Relaxed structures from a DFT study of the reaction O-H* + O-AlMeCl* → (O)2AlCl* + CH4 (later ligand exchange; following O-H* + AlMe2Cl → O-AlMeCl* + CH4; the grafted Al is bonded to one O and one OH of the surface) on amorphous InGaZnO4 with 6.9 OH per nm²

They can include metastable forms and reference structures, such as a clean host or a free molecule. Learned potentials proposed many of the starting structures, and made any amorphous part.

A slab (AlCClGa12H16In12O55Zn12), relaxed in r2SCAN+rVV10 with the first 49 atoms held:
110
Lattice="10.829 0 0 0.3179 10.7511 0 0 0 27.5" pbc="T T F"
H 6.159 1.301 6.038
H 9.985 6.903 6
O 6.706 1.677 6.732
H 1.831 8.44 6.737
O 10.09 6.826 6.95
O 8.868 9.608 7.05
H 6.772 5.285 7.134
O 2.513 8.651 7.381
H 3.297 10.146 7.561
Zn 3.717 7.121 7.902
Zn 6.086 3.032 8.03
O 6.423 4.947 7.963
O 2.601 5.678 8.016
In 7.698 0.346 8.124
Zn 0.766 6.134 8.088
Ga 9.493 8.29 8.071
O 3.888 10.652 8.162
O 5.386 7.717 8.442
O 4.489 2.702 9.114
O 0.259 7.92 9.051
O 1.716 3.176 9.243
Zn 1.709 9.127 9.236
Ga 4.83 9.322 9.173
O 7.258 2.042 9.269
In 2.622 1.39 9.402
H 9.552 5.044 9.396
O 10.501 5.272 9.447
O 6.345 10.305 9.376
O 8.415 7.617 9.45
In 3.377 4.463 9.578
In 6.727 6.307 9.645
O 9.246 10.389 9.787
O 0.994 0.127 9.881
O 3.435 8.629 10.243
In 5.629 1.426 10.6
O 8.09 4.944 10.619
O 4.987 5.459 10.582
Ga 10.218 0.599 10.681
O 9.913 2.411 10.734
Zn 8.079 2.971 10.749
In 10.23 7.105 10.838
In 7.68 9.351 10.783
In 0.573 3.853 10.89
O 3.678 0.929 11.12
O 2.184 5.177 11.183
Zn 4.381 7.154 11.381
O 6.287 7.765 11.385
O 6.467 2.804 11.964
Zn 2.419 8.977 11.968
O 0.567 8.493 11.905
O 6.585 0.074 11.972
O 1.533 2.337 12.085
O 10.393 5.55 12.219
Zn 5.672 4.563 12.273
Ga 8.68 4.969 12.446
O 9.971 0.337 12.529
O 8.771 8.311 12.475
Ga 2.904 1.215 12.861
O 3.304 7.328 12.906
Ga 7.118 7.522 13.051
Ga 10.284 9.34 13.104
O 8.889 3.278 13.184
O 7.173 5.706 13.203
In 2.333 5.433 13.324
O 3.039 10.114 13.328
In 10.751 2.2 13.427
In 6.572 1.272 13.596
O 4.239 4.52 13.581
O 4.469 1.622 13.887
Zn 4.196 8.674 14.009
O 6.072 8.484 14.175
O 1.625 1.342 14.423
O 0.952 4.075 14.463
Ga 4.735 3.232 14.766
O 10.814 9.56 14.865
O 7.494 0.013 15.024
O 6.613 2.941 15.012
Ga 8.411 3.396 15.007
Zn 1.887 10.285 15.146
O 1.695 6.484 15.176
O 9.753 2.142 15.441
O 9.131 5.025 15.398
Ga 6.931 9.259 15.616
Zn 9.257 0.337 15.743
Ga 0.243 5.366 15.712
O 3.232 8.833 15.796
O 8.2 8.006 15.993
In 1.502 2.543 16.075
O 3.604 3.138 16.26
H 3.991 9.229 16.326
Cl 4.631 6.118 16.45
Al 2.696 7.207 16.431
Zn 10.191 8.459 16.373
Ga 8.498 6.294 16.637
O 5.537 9.674 16.74
H 3.688 3.968 16.756
O 1.45 0.62 16.942
O 10.322 6.659 16.906
H 5.574 10.582 17.054
O 0.884 4.215 17.159
O 10.038 10.14 17.398
H 0.71 0.353 17.507
O 7.507 5.466 17.86
H 6.598 5.783 17.878
H 0.361 4.214 17.965
H 9.403 10.12 18.119
C 2.091 7.49 18.261
H 1.336 8.276 18.358
H 1.677 6.596 18.727
H 2.956 7.811 18.852

A slab (AlCClGa12H16In12O55Zn12), relaxed in r2SCAN+rVV10 with the first 49 atoms held:
110
Lattice="10.829 0 0 0.3179 10.7511 0 0 0 27.5" pbc="T T F"
H 6.159 1.301 6.038
H 9.985 6.903 6
O 6.706 1.677 6.732
H 1.831 8.44 6.737
O 10.09 6.826 6.95
O 8.868 9.608 7.05
H 6.772 5.285 7.134
O 2.513 8.651 7.381
H 3.297 10.146 7.561
Zn 3.717 7.121 7.902
Zn 6.086 3.032 8.03
O 6.423 4.947 7.963
O 2.601 5.678 8.016
In 7.698 0.346 8.124
Zn 0.766 6.134 8.088
Ga 9.493 8.29 8.071
O 3.888 10.652 8.162
O 5.386 7.717 8.442
O 4.489 2.702 9.114
O 0.259 7.92 9.051
O 1.716 3.176 9.243
Zn 1.709 9.127 9.236
Ga 4.83 9.322 9.173
O 7.258 2.042 9.269
In 2.622 1.39 9.402
H 9.552 5.044 9.396
O 10.501 5.272 9.447
O 6.345 10.305 9.376
O 8.415 7.617 9.45
In 3.377 4.463 9.578
In 6.727 6.307 9.645
O 9.246 10.389 9.787
O 0.994 0.127 9.881
O 3.435 8.629 10.243
In 5.629 1.426 10.6
O 8.09 4.944 10.619
O 4.987 5.459 10.582
Ga 10.218 0.599 10.681
O 9.913 2.411 10.734
Zn 8.079 2.971 10.749
In 10.23 7.105 10.838
In 7.68 9.351 10.783
In 0.573 3.853 10.89
O 3.678 0.929 11.12
O 2.184 5.177 11.183
Zn 4.381 7.154 11.381
O 6.287 7.765 11.385
O 6.467 2.804 11.964
Zn 2.419 8.977 11.968
O 0.559 8.515 11.874
O 6.587 0.073 11.988
O 1.531 2.353 12.121
O 10.4 5.538 12.205
Zn 5.67 4.57 12.283
Ga 8.68 4.98 12.431
O 9.955 0.349 12.52
O 8.756 8.325 12.45
Ga 2.893 1.192 12.867
O 3.295 7.315 12.895
Ga 7.11 7.527 13.074
Ga 10.276 9.343 13.079
O 8.917 3.314 13.2
O 7.18 5.706 13.212
In 2.299 5.426 13.271
O 3.05 10.109 13.327
In 10.753 2.178 13.463
In 6.518 1.261 13.611
O 4.251 4.599 13.633
O 4.44 1.661 13.894
O 5.984 8.451 14.205
Zn 4.068 8.59 14.163
O 1.64 1.35 14.465
O 0.983 4.057 14.537
O 1.216 6.62 14.71
Ga 4.733 3.264 14.767
O 10.769 9.656 14.826
O 6.6 2.947 15.001
Ga 8.397 3.372 15.002
H 1.764 7.32 15.133
O 7.335 0.042 15.161
Zn 1.854 10.333 15.208
O 9.696 2.092 15.423
O 8.406 7.884 15.458
Ga 7.073 9.117 15.522
O 9.123 4.933 15.585
Ga 0.218 5.359 15.734
O 2.782 8.68 15.655
Zn 9.182 0.312 15.761
In 1.581 2.591 16.103
Zn 10.319 8.418 16.226
O 3.665 3.21 16.299
H 3.072 8.412 16.534
Ga 8.54 6.384 16.583
H 3.724 4.049 16.79
O 1.438 0.707 17.024
O 10.368 6.689 16.95
Cl 4.153 6.308 17.1
O 0.974 4.293 17.163
O 6.131 8.868 17.153
O 9.956 10.027 17.351
H 5.715 9.649 17.533
H 0.669 0.485 17.565
O 7.258 6.301 17.773
H 0.617 4.415 18.046
Al 5.887 7.259 18.1
H 9.348 9.942 18.089
C 5.423 7.81 19.908
H 4.552 8.472 19.939
H 6.247 8.33 20.407
H 5.175 6.944 20.527

A slab (AlCClGa12H16In12O55Zn12), relaxed in r2SCAN+rVV10 with the first 49 atoms held:
110
Lattice="10.829 0 0 0.3179 10.7511 0 0 0 27.5" pbc="T T F"
H 6.159 1.301 6.038
H 9.985 6.903 6
O 6.706 1.677 6.732
H 1.832 8.44 6.737
O 10.09 6.826 6.95
O 8.868 9.608 7.05
H 6.772 5.285 7.134
O 2.513 8.651 7.381
H 3.297 10.146 7.561
Zn 3.717 7.121 7.902
Zn 6.086 3.032 8.03
O 6.423 4.947 7.963
O 2.601 5.678 8.016
In 7.698 0.346 8.124
Zn 0.766 6.134 8.088
Ga 9.493 8.29 8.071
O 3.888 10.652 8.162
O 5.386 7.717 8.442
O 4.489 2.702 9.114
O 0.259 7.92 9.051
O 1.716 3.176 9.243
Zn 1.709 9.127 9.236
Ga 4.83 9.322 9.173
O 7.258 2.042 9.269
In 2.622 1.39 9.402
H 9.552 5.044 9.396
O 10.501 5.272 9.447
O 8.415 7.617 9.45
O 6.345 10.305 9.376
In 3.377 4.463 9.578
In 6.727 6.307 9.645
O 9.246 10.39 9.787
O 0.994 0.127 9.881
O 3.435 8.628 10.243
In 5.629 1.426 10.6
O 8.09 4.944 10.619
O 4.987 5.459 10.582
Ga 10.218 0.599 10.681
O 9.913 2.411 10.734
Zn 8.079 2.971 10.749
In 10.23 7.105 10.838
In 7.68 9.351 10.783
In 0.573 3.853 10.89
O 3.678 0.929 11.12
O 2.184 5.177 11.183
Zn 4.381 7.154 11.381
O 6.286 7.765 11.385
O 6.467 2.804 11.964
Zn 2.419 8.978 11.968
O 0.555 8.532 11.842
O 6.561 0.07 11.983
O 10.428 5.542 12.2
O 1.531 2.357 12.262
Zn 5.686 4.577 12.285
Ga 8.701 4.998 12.423
O 8.751 8.299 12.448
O 9.985 0.356 12.532
Ga 2.911 1.213 12.838
O 3.294 7.355 12.892
Ga 7.09 7.536 13.064
Ga 10.257 9.334 13.062
O 8.925 3.338 13.18
O 7.197 5.715 13.212
In 2.273 5.446 13.269
O 2.978 10.168 13.327
In 6.518 1.262 13.619
In 10.746 2.191 13.606
O 4.237 4.646 13.616
O 4.399 1.686 13.892
O 6.004 8.418 14.215
Zn 4.099 8.606 14.177
O 0.974 4.063 14.58
Ga 4.719 3.3 14.735
O 1.238 6.662 14.701
O 1.455 1.306 14.818
O 10.729 9.53 14.806
O 6.555 3.001 14.944
Ga 8.325 3.478 14.96
Zn 1.795 10.173 15.016
O 7.342 0.012 15.077
H 1.793 7.314 15.182
O 9.468 2.099 15.413
O 9.144 5.015 15.519
Zn 9.149 0.232 15.716
Ga 0.242 5.442 15.747
O 2.841 8.656 15.682
Ga 6.869 9.21 15.664
O 8.285 8.09 15.939
In 1.657 2.728 16.275
O 3.75 3.29 16.324
Zn 10.26 8.547 16.503
H 3.369 8.846 16.473
Ga 8.509 6.391 16.627
H 3.817 4.106 16.835
O 5.484 9.315 16.829
H 10.129 2.272 16.914
O 10.33 6.72 16.985
O 1.364 4.676 17.127
H 5.449 10.13 17.337
O 10.306 10.278 17.323
O 10.841 2.209 17.606
O 7.154 5.713 17.576
Cl 2.361 0.462 17.79
H 0.945 4.744 17.991
H 6.62 6.404 17.978
Al 0.127 0.564 18.332
C 10.775 0.412 20.255
H 9.755 0.633 20.578
H 0.497 10.154 20.604
H 0.613 1.098 20.784

A slab (AlCClGa12H16In12O55Zn12), relaxed in r2SCAN+rVV10 with the first 49 atoms held:
110
Lattice="10.829 0 0 0.3179 10.7511 0 0 0 27.5" pbc="T T F"
H 6.159 1.301 6.038
H 9.985 6.903 6
O 6.706 1.677 6.732
H 1.831 8.44 6.737
O 10.09 6.826 6.95
O 8.868 9.608 7.05
H 6.772 5.285 7.134
O 2.513 8.651 7.381
H 3.297 10.146 7.561
Zn 3.717 7.121 7.902
Zn 6.086 3.032 8.03
O 6.423 4.947 7.963
O 2.601 5.678 8.016
In 7.698 0.346 8.124
Zn 0.766 6.134 8.088
Ga 9.493 8.29 8.071
O 3.888 10.652 8.162
O 5.386 7.717 8.442
O 4.489 2.702 9.114
O 0.259 7.92 9.051
O 1.716 3.176 9.243
Zn 1.709 9.127 9.236
Ga 4.83 9.322 9.173
O 7.258 2.042 9.269
In 2.622 1.39 9.402
H 9.552 5.044 9.396
O 10.501 5.272 9.447
O 6.345 10.305 9.376
O 8.415 7.617 9.45
In 3.377 4.463 9.578
In 6.727 6.307 9.645
O 9.246 10.389 9.787
O 0.994 0.127 9.881
O 3.435 8.629 10.243
In 5.629 1.426 10.6
O 8.09 4.944 10.619
O 4.987 5.459 10.582
Ga 10.218 0.599 10.681
O 9.913 2.411 10.734
Zn 8.079 2.971 10.749
In 10.23 7.105 10.838
In 7.68 9.351 10.783
In 0.573 3.853 10.89
O 3.678 0.929 11.12
O 2.184 5.177 11.183
Zn 4.381 7.154 11.381
O 6.287 7.765 11.385
O 6.467 2.804 11.964
Zn 2.419 8.977 11.968
O 0.555 8.532 11.843
O 6.561 0.07 11.983
O 10.428 5.543 12.201
O 1.53 2.357 12.262
Zn 5.686 4.577 12.285
Ga 8.702 4.998 12.423
O 8.751 8.3 12.448
O 9.984 0.356 12.532
Ga 2.911 1.213 12.838
O 3.293 7.354 12.892
Ga 7.091 7.537 13.065
Ga 10.257 9.334 13.063
O 8.925 3.339 13.18
O 7.197 5.715 13.212
In 2.273 5.446 13.27
O 2.977 10.168 13.327
In 6.516 1.261 13.62
In 10.744 2.189 13.606
O 4.237 4.646 13.617
O 4.398 1.686 13.892
O 6.003 8.418 14.214
Zn 4.099 8.604 14.177
O 0.974 4.063 14.582
Ga 4.719 3.3 14.734
O 1.239 6.661 14.703
O 1.454 1.306 14.818
O 10.73 9.53 14.806
O 6.554 3 14.944
Ga 8.324 3.478 14.96
Zn 1.796 10.173 15.015
O 7.339 0.012 15.08
H 1.795 7.314 15.183
O 9.465 2.097 15.412
O 9.146 5.013 15.519
Zn 9.146 0.23 15.718
Ga 0.244 5.442 15.75
O 2.842 8.656 15.683
Ga 6.869 9.207 15.664
O 8.288 8.087 15.928
In 1.658 2.73 16.274
O 3.752 3.288 16.325
Zn 10.261 8.546 16.5
H 3.368 8.844 16.475
Ga 8.509 6.39 16.623
H 3.821 4.103 16.838
O 5.492 9.301 16.839
H 10.13 2.27 16.906
O 10.329 6.719 16.985
O 1.366 4.676 17.129
O 10.305 10.276 17.324
H 5.46 10.11 17.357
O 10.84 2.209 17.6
O 7.149 5.717 17.568
Cl 2.36 0.46 17.791
H 0.947 4.742 17.994
H 6.608 6.413 17.954
Al 0.125 0.565 18.33
C 10.773 0.421 20.253
H 9.739 0.582 20.571
H 0.555 10.183 20.615
H 0.566 1.152 20.777

A slab (AlClGa12H12In12O55Zn12), relaxed in r2SCAN+rVV10 with the first 49 atoms held:
105
Lattice="10.829 0 0 0.3179 10.7511 0 0 0 27.5" pbc="T T F"
H 6.159 1.301 6.038
H 9.985 6.903 6
O 6.706 1.677 6.732
H 1.831 8.44 6.737
O 10.09 6.826 6.95
O 8.868 9.608 7.05
H 6.772 5.285 7.134
O 2.513 8.651 7.381
H 3.297 10.146 7.561
Zn 3.717 7.121 7.902
Zn 6.086 3.032 8.03
O 6.423 4.947 7.963
O 2.601 5.678 8.016
In 7.698 0.346 8.124
Zn 0.766 6.134 8.088
Ga 9.493 8.29 8.071
O 3.888 10.652 8.162
O 5.386 7.717 8.442
O 4.489 2.702 9.114
O 0.259 7.92 9.051
O 1.716 3.176 9.243
Zn 1.709 9.127 9.236
Ga 4.83 9.322 9.173
O 7.258 2.042 9.269
In 2.622 1.39 9.402
H 9.552 5.044 9.396
O 10.501 5.272 9.447
O 6.345 10.305 9.376
O 8.415 7.617 9.45
In 3.377 4.463 9.578
In 6.727 6.307 9.645
O 9.246 10.389 9.787
O 0.994 0.127 9.881
O 3.435 8.629 10.243
In 5.629 1.426 10.6
O 8.09 4.944 10.619
O 4.987 5.459 10.582
Ga 10.218 0.599 10.681
O 9.913 2.411 10.734
Zn 8.079 2.971 10.749
In 10.23 7.105 10.838
In 7.68 9.351 10.783
In 0.573 3.853 10.89
O 3.678 0.929 11.12
O 2.184 5.177 11.183
Zn 4.381 7.154 11.381
O 6.287 7.765 11.385
O 6.467 2.804 11.964
Zn 2.419 8.977 11.968
O 0.542 8.546 11.849
O 6.558 0.078 11.986
O 10.425 5.515 12.179
Zn 5.656 4.549 12.324
Ga 8.693 4.989 12.415
O 8.746 8.267 12.422
O 9.994 0.37 12.539
O 1.496 2.301 12.453
Ga 2.967 1.214 12.797
O 3.323 7.416 12.921
Ga 7.085 7.493 13.035
Ga 10.202 9.342 13.047
O 8.898 3.342 13.186
O 7.177 5.682 13.187
In 2.316 5.484 13.268
O 2.854 10.239 13.359
In 6.457 1.304 13.621
O 4.195 4.602 13.603
In 10.669 2.207 13.713
O 4.364 1.71 13.89
O 6.021 8.35 14.179
Zn 4.096 8.597 14.388
O 1.079 6.544 14.589
O 0.886 3.938 14.671
O 10.56 9.54 14.806
O 6.503 3.033 14.933
Ga 4.624 3.318 14.872
Zn 1.644 10.069 14.872
Ga 8.263 3.505 14.964
O 7.272 0.045 15.065
H 1.583 7.274 15.055
O 9.437 2.156 15.443
O 8.98 5.111 15.483
O 2.511 8.437 15.551
Ga 6.757 9.26 15.619
Ga 10.875 5.429 15.698
Zn 9.006 0.338 15.79
O 1.218 0.973 15.834
O 5.036 9.518 16.175
O 8.091 8.223 16.261
In 1.815 2.963 16.376
O 3.765 3.36 16.417
H 2.741 8.542 16.487
Zn 10.102 8.666 16.581
Ga 8.413 6.46 16.726
H 4.76 10.145 16.849
O 10.243 6.826 16.9
O 0.784 4.604 17.24
O 10.244 10.421 17.349
Al 0.642 0.441 17.456
O 7.129 5.867 17.802
H 7.064 4.913 17.882
H 1.06 5.236 17.91
O 0.926 2.014 18.197
Cl 2.381 9.833 18.36
H 0.299 2.598 18.626

A slab (AlClGa12H12In12O55Zn12), relaxed in r2SCAN+rVV10 with the first 49 atoms held:
105
Lattice="10.829 0 0 0.3179 10.7511 0 0 0 27.5" pbc="T T F"
H 6.159 1.301 6.038
H 9.985 6.903 6
O 6.706 1.677 6.732
H 1.831 8.44 6.737
O 10.09 6.826 6.95
O 8.868 9.608 7.05
H 6.772 5.285 7.134
O 2.513 8.651 7.381
H 3.297 10.146 7.561
Zn 3.717 7.121 7.902
Zn 6.086 3.032 8.03
O 6.423 4.947 7.963
O 2.601 5.678 8.016
In 7.698 0.346 8.124
Zn 0.766 6.134 8.088
Ga 9.493 8.29 8.071
O 3.888 10.652 8.162
O 5.386 7.717 8.442
O 4.489 2.702 9.114
O 0.259 7.92 9.051
O 1.716 3.176 9.243
Zn 1.709 9.127 9.236
Ga 4.83 9.322 9.173
O 7.258 2.042 9.269
In 2.622 1.39 9.402
H 9.552 5.044 9.396
O 10.501 5.272 9.447
O 6.345 10.305 9.376
O 8.415 7.617 9.45
In 3.377 4.463 9.578
In 6.727 6.307 9.645
O 9.246 10.389 9.787
O 0.994 0.127 9.881
O 3.435 8.629 10.243
In 5.629 1.426 10.6
O 8.09 4.944 10.619
O 4.987 5.459 10.582
Ga 10.218 0.599 10.681
O 9.913 2.411 10.734
Zn 8.079 2.971 10.749
In 10.23 7.105 10.838
In 7.68 9.351 10.783
In 0.573 3.853 10.89
O 3.678 0.929 11.12
O 2.184 5.177 11.183
Zn 4.381 7.154 11.381
O 6.287 7.765 11.385
O 6.467 2.804 11.964
Zn 2.419 8.977 11.968
O 0.541 8.552 11.841
O 6.562 0.079 11.982
O 10.425 5.516 12.177
Zn 5.648 4.55 12.333
Ga 8.695 4.988 12.414
O 8.744 8.268 12.425
O 9.997 0.37 12.541
O 1.502 2.301 12.46
Ga 2.973 1.212 12.798
O 3.321 7.415 12.921
Ga 7.083 7.492 13.036
Ga 10.205 9.34 13.048
O 8.907 3.34 13.183
O 7.178 5.68 13.19
In 2.3 5.484 13.273
O 2.853 10.239 13.365
In 6.477 1.314 13.611
O 4.188 4.599 13.622
In 10.682 2.206 13.723
O 4.383 1.702 13.875
O 6.011 8.343 14.18
Zn 4.089 8.613 14.377
O 1.046 6.619 14.54
O 0.911 3.991 14.643
O 10.561 9.536 14.809
O 6.517 3.042 14.926
Ga 4.636 3.302 14.873
Zn 1.638 10.087 14.881
Ga 8.277 3.514 14.961
H 1.574 7.313 15.03
O 7.275 0.05 15.056
O 9.442 2.163 15.442
O 9.009 5.115 15.476
O 2.522 8.472 15.57
Ga 6.751 9.27 15.606
Ga 10.904 5.494 15.689
Zn 9.004 0.343 15.784
O 1.166 1.031 15.792
O 8.086 8.226 16.235
O 5.041 9.552 16.19
In 1.824 3.013 16.348
O 3.801 3.229 16.43
H 2.784 8.562 16.498
Zn 10.092 8.662 16.585
Ga 8.386 6.459 16.694
H 4.803 10.325 16.711
O 10.207 6.819 16.932
O 1.132 4.847 17.116
O 10.251 10.424 17.337
Al 0.619 0.5 17.426
O 7.065 5.853 17.719
H 6.995 4.898 17.786
H 0.814 5.107 17.984
O 0.802 2.12 18.126
Cl 2.401 9.991 18.391
H 1.137 2.257 19.013

A slab (AlClGa12H12In12O55Zn12), relaxed in r2SCAN+rVV10 with the first 49 atoms held:
105
Lattice="10.829 0 0 0.3179 10.7511 0 0 0 27.5" pbc="T T F"
H 6.159 1.301 6.038
H 9.985 6.903 6
O 6.706 1.677 6.732
H 1.832 8.44 6.737
O 10.09 6.826 6.95
O 8.868 9.608 7.05
H 6.772 5.285 7.134
O 2.513 8.651 7.381
H 3.297 10.146 7.561
Zn 3.717 7.121 7.902
Zn 6.086 3.032 8.03
O 6.423 4.947 7.963
O 2.601 5.678 8.016
In 7.698 0.346 8.124
Zn 0.766 6.134 8.088
Ga 9.493 8.29 8.071
O 3.888 10.652 8.162
O 5.386 7.717 8.442
O 4.489 2.702 9.114
O 0.259 7.92 9.051
O 1.716 3.176 9.243
Zn 1.709 9.127 9.236
Ga 4.83 9.322 9.173
O 7.258 2.042 9.269
In 2.622 1.39 9.402
H 9.552 5.044 9.396
O 10.501 5.272 9.447
O 8.415 7.617 9.45
O 6.345 10.305 9.376
In 3.377 4.463 9.578
In 6.727 6.307 9.645
O 9.246 10.39 9.787
O 0.994 0.127 9.881
O 3.435 8.628 10.243
In 5.629 1.426 10.6
O 8.09 4.944 10.619
O 4.987 5.459 10.582
Ga 10.218 0.599 10.681
O 9.913 2.411 10.734
Zn 8.079 2.971 10.749
In 10.23 7.105 10.838
In 7.68 9.351 10.783
In 0.573 3.853 10.89
O 3.678 0.929 11.12
O 2.184 5.177 11.183
Zn 4.381 7.154 11.381
O 6.286 7.765 11.385
O 6.467 2.804 11.964
Zn 2.419 8.978 11.968
O 0.54 8.549 11.851
O 6.555 0.076 11.987
O 10.42 5.512 12.179
Zn 5.658 4.549 12.323
O 1.497 2.288 12.444
Ga 8.69 4.985 12.426
O 8.743 8.27 12.428
O 9.989 0.372 12.541
Ga 2.975 1.213 12.801
O 3.329 7.417 12.92
Ga 7.082 7.493 13.034
Ga 10.201 9.344 13.053
O 8.876 3.328 13.186
O 7.165 5.683 13.178
In 2.332 5.471 13.268
O 2.862 10.236 13.364
In 6.477 1.317 13.613
O 4.207 4.595 13.61
In 10.657 2.225 13.691
O 4.374 1.703 13.898
O 6.027 8.342 14.198
Zn 4.104 8.615 14.366
O 0.918 3.95 14.637
O 1.114 6.567 14.577
O 10.557 9.538 14.814
O 6.513 3.031 14.925
Ga 4.636 3.313 14.885
Zn 1.642 10.065 14.877
Ga 8.263 3.53 14.988
O 7.3 0.046 15.051
H 1.623 7.285 15.055
O 9.024 5.167 15.345
O 9.462 2.191 15.455
O 2.548 8.454 15.56
Ga 6.766 9.282 15.618
Ga 10.898 5.446 15.653
Zn 9.021 0.374 15.799
O 1.229 0.958 15.857
O 5.059 9.545 16.22
O 8.052 8.222 16.329
In 1.803 2.956 16.366
O 3.752 3.357 16.416
H 2.787 8.577 16.491
Ga 8.431 6.44 16.648
Zn 10.086 8.677 16.598
H 4.82 10.315 16.743
O 10.244 6.831 16.874
O 0.757 4.599 17.198
O 10.234 10.431 17.357
Al 0.639 0.44 17.477
O 7.296 5.398 17.545
H 0.955 5.208 17.914
H 6.601 5.856 18.023
O 0.911 2.023 18.205
Cl 2.35 9.818 18.396
H 0.248 2.599 18.589

A slab (AlClGa12H12In12O55Zn12), relaxed in r2SCAN+rVV10 with the first 49 atoms held:
105
Lattice="10.829 0 0 0.3179 10.7511 0 0 0 27.5" pbc="T T F"
H 6.159 1.301 6.038
H 9.985 6.903 6
O 6.706 1.677 6.732
H 1.831 8.44 6.737
O 10.09 6.826 6.95
O 8.868 9.608 7.05
H 6.772 5.285 7.134
O 2.513 8.651 7.381
H 3.297 10.146 7.561
Zn 3.717 7.121 7.902
Zn 6.086 3.032 8.03
O 6.423 4.947 7.963
O 2.601 5.678 8.016
In 7.698 0.346 8.124
Zn 0.766 6.134 8.088
Ga 9.493 8.29 8.071
O 3.888 10.652 8.162
O 5.386 7.717 8.442
O 4.489 2.702 9.114
O 0.259 7.92 9.051
O 1.716 3.176 9.243
Zn 1.709 9.127 9.236
Ga 4.83 9.322 9.173
O 7.258 2.042 9.269
In 2.622 1.39 9.402
H 9.552 5.044 9.396
O 10.501 5.272 9.447
O 6.345 10.305 9.376
O 8.415 7.617 9.45
In 3.377 4.463 9.578
In 6.727 6.307 9.645
O 9.246 10.389 9.787
O 0.994 0.127 9.881
O 3.435 8.629 10.243
In 5.629 1.426 10.6
O 8.09 4.944 10.619
O 4.987 5.459 10.582
Ga 10.218 0.599 10.681
O 9.913 2.411 10.734
Zn 8.079 2.971 10.749
In 10.23 7.105 10.838
In 7.68 9.351 10.783
In 0.573 3.853 10.89
O 3.678 0.929 11.12
O 2.184 5.177 11.183
Zn 4.381 7.154 11.381
O 6.287 7.765 11.385
O 6.467 2.804 11.964
Zn 2.419 8.977 11.968
O 0.555 8.523 11.865
O 6.583 0.077 11.977
O 1.547 2.365 12.208
O 10.409 5.539 12.205
Zn 5.681 4.576 12.288
Ga 8.689 4.98 12.438
O 9.993 0.356 12.531
O 8.751 8.308 12.459
Ga 2.921 1.226 12.865
O 3.303 7.341 12.905
Ga 7.091 7.539 13.067
Ga 10.249 9.341 13.07
O 8.914 3.305 13.191
O 7.185 5.719 13.207
In 2.302 5.43 13.282
O 3.039 10.144 13.296
In 10.77 2.197 13.545
In 6.562 1.283 13.601
O 4.262 4.627 13.642
O 4.45 1.682 13.878
O 6.017 8.458 14.206
Zn 4.112 8.607 14.167
O 0.983 4.079 14.54
O 1.581 1.301 14.661
Ga 4.751 3.278 14.763
O 1.296 6.646 14.767
O 10.763 9.557 14.812
Zn 1.828 10.173 14.928
O 7.451 0.043 15.043
O 6.605 2.976 14.989
Ga 8.395 3.427 15.002
H 1.834 7.29 15.266
O 9.681 2.16 15.46
O 9.126 5.039 15.454
Ga 6.907 9.272 15.623
Ga 0.207 5.427 15.728
O 2.916 8.766 15.744
Zn 9.227 0.338 15.753
O 8.259 8.074 15.889
In 1.561 2.665 16.209
O 3.692 3.223 16.29
Zn 10.202 8.526 16.418
H 3.531 9.015 16.454
Ga 8.481 6.38 16.593
O 5.534 9.485 16.796
H 3.844 3.929 16.928
O 10.298 6.721 16.958
O 1.084 4.499 17.15
H 5.618 10.268 17.348
O 10.195 10.224 17.365
O 7.15 5.664 17.545
O 1.266 1.399 17.749
H 0.696 4.599 18.023
H 6.634 6.327 18.012
Al 0.304 0.157 18.294
Cl 0.99 9.999 20.138
